Relaxed structures from a DFT study of these cases:
- the reaction Ni(hfac)* + Cl* + Hhfac(g) → Ni(hfac)2* + HCl(g) at the added Ni atom (originally bonded to 4 Cl) on NiCl2(10-14) with one added NiCl2 unit
- the reaction Ni(hfac)2* → Ni(hfac)2(g) at the added Ni atom (originally bonded to 4 Cl) on NiCl2(10-14) with one added NiCl2 unit
- the reaction Ni* + 2 Cl* → NiCl2(g) at the added Ni atom (originally bonded to 4 Cl) on NiCl2(10-14) with one added NiCl2 unit
- the reaction Ni* + 2 Cl* + 2 Hhfac(g) → Ni(hfac)2(g) + 2 HCl(g) at the added Ni atom (originally bonded to 4 Cl) on NiCl2(10-14) with one added NiCl2 unit
- the etch reaction NiCl2(s) + 2 Hhfac(g) → Ni(hfac)2(g) + 2 HCl(g) of bulk NiCl2 (R-3m)
- the added Ni atom (originally bonded to 4 Cl) carrying 1 hfac (the surface has 1 Cl fewer) on NiCl2(10-14) with one added NiCl2 unit
- the added Ni atom (originally bonded to 4 Cl) carrying 2 hfac (the surface has 2 Cl fewer) on NiCl2(10-14) with one added NiCl2 unit

They can include metastable forms and reference structures, such as a clean host or a free molecule. Learned potentials proposed many of the starting structures, and made any amorphous part.

A slab (C10Cl48F12H2Ni25O4, net moment 50 μB), relaxed in r2SCAN+rVV10 with the first 18 atoms held:
101
Lattice="12.4831 0 0 -4.6805 11.5724 0 0 0 30" pbc="T T F"
Cl 9.55 1.821 6
Cl 6.689 3.749 6
Cl 3.828 5.678 6
Cl 0.968 7.607 6
Cl -1.893 9.536 6
Cl 7.73 11.464 6
Cl 4.924 1.132 6.312
Cl 2.064 3.06 6.312
Cl -0.797 4.989 6.312
Cl 8.825 6.918 6.312
Cl 5.965 8.847 6.312
Cl 3.104 10.775 6.312
Ni 7.295 1.563 6.384
Ni 4.435 3.492 6.384
Ni 1.574 5.42 6.384
Ni -1.287 7.349 6.384
Ni 8.336 9.278 6.384
Ni 5.475 11.207 6.384
Ni 4.863 1.045 8.721
Cl 7.223 1.457 8.702
Ni 2.003 2.97 8.724
Cl 4.36 3.386 8.703
Ni -0.854 4.9 8.722
Cl 1.504 5.312 8.702
Ni 8.768 6.832 8.717
Cl -1.354 7.243 8.701
Ni 5.907 8.762 8.712
Cl 8.267 9.173 8.7
Ni 3.045 10.689 8.713
Cl 5.405 11.102 8.702
Cl 2.513 0.642 8.768
Cl -0.348 2.568 8.767
Cl 9.278 4.503 8.761
Cl 6.413 6.434 8.753
Cl 3.552 8.357 8.751
Cl 0.693 10.287 8.757
Cl 4.824 0.984 11.112
Cl 1.962 2.909 11.116
Cl -0.891 4.842 11.112
Ni 6.374 6.376 11.142
Cl 8.728 6.78 11.1
Ni 3.514 8.296 11.137
Cl 5.862 8.702 11.096
Ni 0.656 10.226 11.146
Cl 3.002 10.627 11.097
Cl 0.132 0.16 11.232
Ni 2.476 0.579 11.163
Cl 9.73 2.125 11.231
Ni -0.39 2.5 11.156
Cl 6.873 4.044 11.177
Ni 9.237 4.454 11.153
Cl 4.011 5.959 11.209
Cl 1.16 7.879 11.194
Cl -1.69 9.808 11.183
Cl -0.42 2.431 13.54
Ni 6.811 3.966 13.496
Cl 6.346 6.331 13.537
Ni 1.106 7.811 13.517
Cl 3.486 8.264 13.538
Ni -1.76 9.706 13.502
Ni 0.091 0.056 13.619
Cl 2.448 0.493 13.572
Ni 9.672 2.093 13.616
Cl 9.181 4.425 13.555
Ni 3.987 5.905 13.551
Cl 0.62 10.159 13.553
Cl 5.503 11.307 13.61
Cl 8.471 9.404 13.824
Cl 7.399 1.783 13.85
Cl 4.569 3.715 13.934
Cl -1.138 7.535 13.923
Cl 1.734 5.65 13.982
O 12.216 0.183 15.801
O 10.044 1.892 15.797
Ni 5.513 11.428 15.893
F -1.533 4.91 16.192
F 4.484 6.475 16.233
O 5.778 9.571 16.368
O 3.658 11.418 16.418
F 5.723 0.127 16.46
F 2.455 1.854 16.51
C 10.796 2.581 16.549
C 0.218 1.069 16.571
F -2.514 11.278 16.624
F 8.995 4.117 16.705
F 6.522 7.102 16.652
C 4.841 8.79 16.677
C 3.007 10.385 16.726
C 3.488 9.084 16.84
F 0.762 9.575 16.789
C 10.301 3.992 16.917
C 1.685 0.883 17.011
C -0.439 2.201 17.042
C 5.256 7.332 16.952
H 2.807 8.287 17.1
C 1.532 10.638 17.087
H 0.08 2.863 17.72
F 10.544 4.245 18.214
F 5.061 7.031 18.245
F 1.76 0.949 18.352
F 1.43 10.849 18.413

A slab (C10Cl48F12H2Ni25O4, net moment 50 μB), relaxed in r2SCAN+rVV10 with the first 18 atoms held:
101
Lattice="12.4831 0 0 -4.6805 11.5724 0 0 0 30" pbc="T T F"
Cl 9.55 1.821 6
Cl 6.689 3.749 6
Cl 3.828 5.678 6
Cl 0.968 7.607 6
Cl -1.893 9.536 6
Cl 7.73 11.464 6
Cl 4.924 1.132 6.312
Cl 2.064 3.06 6.312
Cl -0.797 4.989 6.312
Cl 8.825 6.918 6.312
Cl 5.965 8.847 6.312
Cl 3.104 10.775 6.312
Ni 7.295 1.563 6.384
Ni 4.435 3.492 6.384
Ni 1.574 5.42 6.384
Ni -1.287 7.349 6.384
Ni 8.336 9.278 6.384
Ni 5.475 11.207 6.384
Ni 4.866 1.046 8.716
Cl 7.225 1.46 8.7
Ni 2.002 2.974 8.723
Cl 4.36 3.389 8.701
Ni -0.857 4.9 8.723
Cl 1.5 5.314 8.703
Ni 8.768 6.829 8.722
Cl -1.358 7.242 8.702
Ni 5.907 8.759 8.713
Cl 8.264 9.171 8.701
Ni 3.048 10.689 8.712
Cl 5.406 11.102 8.702
Cl 2.515 0.646 8.761
Cl -0.349 2.568 8.768
Cl 9.276 4.5 8.767
Cl 6.418 6.428 8.756
Cl 3.557 8.355 8.751
Cl 0.699 10.285 8.753
Cl 4.834 0.989 11.099
Cl 1.96 2.916 11.114
Cl -0.9 4.84 11.114
Ni 6.374 6.371 11.146
Cl 8.727 6.769 11.113
Ni 3.513 8.298 11.135
Cl 5.868 8.695 11.097
Ni 0.66 10.23 11.142
Cl 3.01 10.626 11.095
Cl 0.14 0.172 11.234
Ni 2.485 0.589 11.155
Cl 9.721 2.111 11.227
Ni -0.398 2.504 11.155
Cl 6.866 4.04 11.182
Ni 9.232 4.442 11.161
Cl 4.01 5.959 11.192
Cl 1.157 7.884 11.21
Cl -1.691 9.82 11.178
Cl -0.457 2.454 13.539
Ni 6.793 3.935 13.5
Ni 3.966 5.88 13.516
Cl 3.496 8.257 13.533
Ni -1.738 9.733 13.498
Cl 0.628 10.187 13.538
Ni 0.132 0.108 13.617
Cl 2.479 0.528 13.557
Ni 9.634 2.026 13.611
Cl 9.161 4.376 13.572
Cl 6.324 6.311 13.554
Ni 1.12 7.839 13.551
Cl 5.556 11.267 13.601
Cl 7.355 1.732 13.808
Cl 4.548 3.697 13.924
Cl -1.131 7.56 13.932
Cl 8.503 9.455 13.855
Cl 1.728 5.652 13.976
O 12.277 0.391 15.796
O 9.857 1.729 15.799
Ni 5.663 11.312 15.888
F 2.225 2.39 16.153
F 1.489 8.454 16.203
F 7.637 7.285 16.44
O 6.371 9.597 16.413
O 3.847 10.833 16.356
C 0.138 1.357 16.541
C 10.486 2.522 16.567
F 8.477 3.797 16.596
F 10.352 4.891 16.585
F 2.252 0.292 16.713
C 5.671 8.596 16.72
C 3.49 9.668 16.666
F 1.285 10.569 16.658
F 5.79 6.213 16.813
C 4.285 8.535 16.833
C 1.632 1.453 16.902
C 1.985 9.485 16.94
C -0.695 2.362 17.03
C 9.736 3.79 17.025
C 6.479 7.337 17.084
H 3.815 7.598 17.094
H -0.285 3.1 17.705
F 1.778 1.804 18.191
F 1.782 9.166 18.228
F 9.721 3.836 18.369
F 6.735 7.343 18.407

A slab (C10Cl48F12H2Ni25O4, net moment 50 μB), relaxed in r2SCAN+rVV10 with the first 18 atoms held:
101
Lattice="12.4831 0 0 -4.6805 11.5724 0 0 0 30" pbc="T T F"
Cl 9.55 1.821 6
Cl 6.689 3.749 6
Cl 3.828 5.678 6
Cl 0.968 7.607 6
Cl -1.893 9.536 6
Cl 7.73 11.464 6
Cl 4.924 1.132 6.312
Cl 2.064 3.06 6.312
Cl -0.797 4.989 6.312
Cl 8.825 6.918 6.312
Cl 5.965 8.847 6.312
Cl 3.104 10.775 6.312
Ni 7.295 1.563 6.384
Ni 4.435 3.492 6.384
Ni 1.574 5.42 6.384
Ni -1.287 7.349 6.384
Ni 8.336 9.278 6.384
Ni 5.475 11.207 6.384
Ni 4.866 1.048 8.717
Cl 7.227 1.459 8.703
Ni 2.005 2.976 8.721
Cl 4.365 3.388 8.701
Ni -0.858 4.898 8.722
Cl 1.504 5.314 8.701
Ni 8.765 6.826 8.72
Cl -1.357 7.236 8.701
Ni 5.905 8.759 8.717
Cl 8.266 9.169 8.7
Ni 3.045 10.691 8.717
Cl 5.405 11.101 8.701
Cl 2.514 0.647 8.76
Cl -0.347 2.573 8.765
Cl 9.27 4.493 8.766
Cl 6.413 6.43 8.757
Cl 3.549 8.363 8.751
Cl 0.692 10.29 8.759
Cl 4.823 0.987 11.106
Cl 1.969 2.914 11.111
Cl -0.894 4.839 11.111
Ni 6.372 6.378 11.148
Cl 8.727 6.77 11.106
Ni 3.51 8.302 11.14
Cl 5.862 8.705 11.099
Ni 0.652 10.23 11.149
Cl 3.001 10.63 11.103
Cl 0.127 0.171 11.186
Ni 2.477 0.586 11.151
Cl 9.757 2.091 11.244
Ni -0.382 2.512 11.161
Cl 6.865 4.049 11.233
Ni 9.231 4.43 11.15
Cl 4.008 5.966 11.177
Cl 1.146 7.891 11.2
Cl -1.704 9.816 11.186
Ni 0.064 0.072 13.504
Cl 9.21 4.385 13.527
Ni 3.947 5.893 13.499
Cl 6.315 6.349 13.547
Ni 1.113 7.825 13.53
Cl 3.477 8.251 13.528
Ni -1.759 9.729 13.508
Cl 2.433 0.51 13.57
Cl 7.353 1.678 13.64
Ni 9.741 2.025 13.628
Cl -0.394 2.441 13.569
Ni 6.813 4.016 13.618
Cl 0.607 10.179 13.561
Cl 4.532 3.701 13.865
Cl 1.706 5.642 13.941
Cl -1.143 7.557 13.942
Cl 8.475 9.46 13.901
Cl 5.623 11.369 13.884
O 7.138 3.812 15.767
Ni 7.475 1.798 15.94
O 9.442 2.227 15.854
O 2.829 11.435 16.133
F -0.454 4.136 16.336
F 7.832 6.923 16.3
F 1.93 8.841 16.314
C 9.86 3.208 16.549
C 7.837 4.565 16.511
F 4.089 8.961 16.533
F 5.917 5.957 16.64
F -0.583 1.995 16.682
C 7.215 5.912 16.924
C -1.139 3.172 16.961
C 9.126 4.308 16.971
C 2.927 9.299 17.095
C 2.825 10.828 17.234
H 9.601 5.033 17.616
O 7.197 2.069 17.837
F 7.364 6.094 18.246
F -1.032 3.383 18.285
F 2.837 8.667 18.272
C 2.742 11.371 18.518
C 7.261 1.165 18.714
H 2.77 10.715 19.372
C 7.135 1.713 20.143
F 5.961 2.336 20.297
F 8.111 2.604 20.37
F 7.223 0.756 21.073

A slab (C10Cl48F12H2Ni25O4, net moment 50 μB), relaxed in r2SCAN+rVV10 with the first 18 atoms held:
101
Lattice="12.4831 0 0 -4.6805 11.5724 0 0 0 30" pbc="T T F"
Cl 9.55 1.821 6
Cl 6.689 3.749 6
Cl 3.828 5.678 6
Cl 0.968 7.607 6
Cl -1.893 9.536 6
Cl 7.73 11.464 6
Cl 4.924 1.132 6.312
Cl 2.064 3.06 6.312
Cl -0.797 4.989 6.312
Cl 8.825 6.918 6.312
Cl 5.965 8.847 6.312
Cl 3.104 10.775 6.312
Ni 7.295 1.563 6.384
Ni 4.435 3.492 6.384
Ni 1.574 5.42 6.384
Ni -1.287 7.349 6.384
Ni 8.336 9.278 6.384
Ni 5.475 11.207 6.384
Ni 4.867 1.048 8.716
Cl 7.223 1.46 8.703
Ni 2.006 2.976 8.721
Cl 4.366 3.388 8.703
Ni -0.859 4.9 8.727
Cl 1.501 5.314 8.702
Ni 8.768 6.825 8.725
Cl -1.357 7.239 8.702
Cl 3.548 8.356 8.747
Ni 5.904 8.754 8.709
Cl 8.264 9.166 8.7
Ni 3.042 10.688 8.712
Cl 5.401 11.099 8.7
Cl 2.52 0.647 8.753
Cl -0.344 2.574 8.76
Cl 9.273 4.498 8.78
Cl 6.418 6.421 8.754
Cl 0.691 10.288 8.752
Cl 0.141 0.162 11.15
Ni 2.477 0.58 11.144
Cl 4.82 0.981 11.106
Ni -0.386 2.502 11.15
Cl 1.966 2.909 11.115
Cl -0.891 4.835 11.12
Ni 6.372 6.373 11.139
Cl 8.732 6.768 11.117
Ni 3.509 8.3 11.133
Cl 5.859 8.699 11.085
Ni 0.647 10.223 11.141
Cl 2.992 10.625 11.095
Cl 9.745 2.109 11.205
Ni 9.236 4.434 11.183
Cl 4.002 5.962 11.186
Cl 1.149 7.884 11.191
Cl -1.705 9.808 11.174
Cl 6.873 4.056 11.271
Ni 0.053 0.041 13.475
Ni 3.962 5.91 13.51
Cl 6.318 6.377 13.514
Ni 1.099 7.813 13.517
Cl 3.468 8.262 13.537
Ni -1.772 9.708 13.493
Cl 2.42 0.49 13.565
Cl 7.309 1.694 13.599
Ni 9.709 1.957 13.584
Cl -0.429 2.393 13.554
Cl 9.23 4.322 13.592
Cl 0.595 10.162 13.555
Cl 5.571 11.276 13.57
Ni 6.859 4.046 13.683
Cl 1.717 5.641 13.938
Cl -1.153 7.535 13.916
Cl 8.46 9.429 13.875
Cl 4.574 3.744 13.973
O 9.444 1.719 15.821
F 8.217 6.275 15.841
Ni 7.45 1.672 15.879
O 7.199 3.69 15.889
F -0.111 0.425 16.029
O 2.711 11.278 15.975
C 10.059 0.813 16.494
F 6.125 6.305 16.454
F 2.174 8.79 16.472
C 3.62 10.68 16.576
F -0.681 2.414 16.696
F 4.292 8.395 16.717
C 11.526 1.127 16.836
C 7.361 5.899 16.788
C 4.894 11.174 16.93
C 7.359 4.371 16.956
C 3.299 9.24 17.024
H 5.551 10.533 17.5
O 7.25 1.573 17.811
F 7.698 6.534 17.918
F 11.813 0.761 18.09
C 7.49 3.896 18.253
F 3.147 9.222 18.359
C 7.388 2.546 18.588
H 7.625 4.612 19.045
C 7.44 2.134 20.069
F 8.455 1.281 20.261
F 6.305 1.518 20.413
F 7.615 3.177 20.89
